Relaxed point defects in ScSi3 (Cmcm)

Each is one defect in a periodic cell, named by the atoms that it adds and removes. Nearby atoms may have rearranged, and its site needn't be the most stable one. Unless it was free, the lattice is the bulk crystal's, which may come from another functional.

One interstitial Ne atom (NeSc18Si54), relaxed in r2SCAN with the lattice free:
73
Lattice="0 0 -11.1157 -5.6269 -9.7231 0 -0.0305 19.4641 0" pbc="T T T"
Si -3.932 -6.056 -10.534
Si -0.097 13.446 -10.534
Si -1.886 3.651 -10.275
Si -1.899 -0.769 -10.166
Sc -3.778 1.546 -10.193
Sc -0.019 1.562 -10.183
Si -1.92 6.027 -10.21
Si -0.049 8.917 -10.239
Si -3.772 8.999 -10.198
Sc -1.911 11.234 -10.233
Si -3.726 -3.718 -10.145
Si -0.125 15.768 -10.105
Sc -3.824 -1.563 -8.336
Si -1.916 0.734 -8.336
Si -5.565 2.826 -8.336
Si -0.115 3.643 -8.336
Si -3.329 3.723 -8.336
Si -3.828 6.039 -8.336
Si -0.031 6.012 -8.336
Sc -1.925 8.089 -8.336
Sc -5.623 8.245 -8.336
Si -0.058 10.245 -8.336
Si -3.758 10.472 -8.336
Ne -2.505 13.449 -8.336
Si -1.911 16.098 -8.336
Si -0.125 15.768 -6.568
Si -3.726 -3.718 -6.528
Si -1.899 -0.769 -6.507
Sc -3.778 1.546 -6.479
Sc -0.019 1.562 -6.489
Si -1.92 6.027 -6.463
Si -3.772 8.999 -6.475
Si -1.886 3.651 -6.398
Si -0.049 8.917 -6.434
Sc -1.911 11.234 -6.44
Si -3.932 -6.056 -6.139
Si -0.097 13.446 -6.138
Sc -0.047 17.832 -4.65
Sc -3.769 -1.623 -4.631
Si -1.899 0.688 -4.634
Si -3.813 3.669 -4.626
Si -0.092 3.682 -4.564
Si -3.78 6.048 -4.608
Si -0.043 6.055 -4.609
Sc -1.93 8.114 -4.606
Si -3.814 10.449 -4.623
Si -0.03 10.45 -4.629
Si -2.008 13.391 -4.62
Si -1.929 15.773 -4.581
Si -3.833 -6.102 -2.778
Si -3.765 -3.727 -2.778
Si -1.895 -0.785 -2.778
Sc -0.052 1.541 -2.778
Sc -3.771 1.562 -2.778
Si -1.925 3.643 -2.778
Si -1.949 6.021 -2.778
Si -3.816 8.976 -2.778
Si -0.03 8.975 -2.778
Sc -1.931 11.29 -2.778
Si -0.033 13.365 -2.778
Si -0.079 15.741 -2.778
Si -0.092 3.682 -0.993
Sc -1.93 8.114 -0.951
Si -1.929 15.773 -0.976
Sc -3.769 -1.623 -0.926
Si -1.899 0.688 -0.923
Si -3.813 3.669 -0.931
Si -3.78 6.048 -0.949
Si -0.043 6.055 -0.948
Si -3.814 10.449 -0.934
Si -0.03 10.45 -0.928
Si -2.008 13.391 -0.937
Sc -0.047 17.832 -0.907
